Relaxed crystal structures

Ag2HfTeO6 (R3), relaxed in r2SCAN:
{"group": "R3", "cell": {"a": 5.444, "c": 16.259}, "sites": [["Ag", "3a", 0, 0, 0], ["Ag", "3a", 0, 0, 0.2729], ["Hf", "3a", 0, 0, 0.4749], ["Te", "3a", 0, 0, 0.7951], ["O", "9b", 0.0625, 0.6991, 0.5335], ["O", "9b", 0.0658, 0.344, 0.398]]}
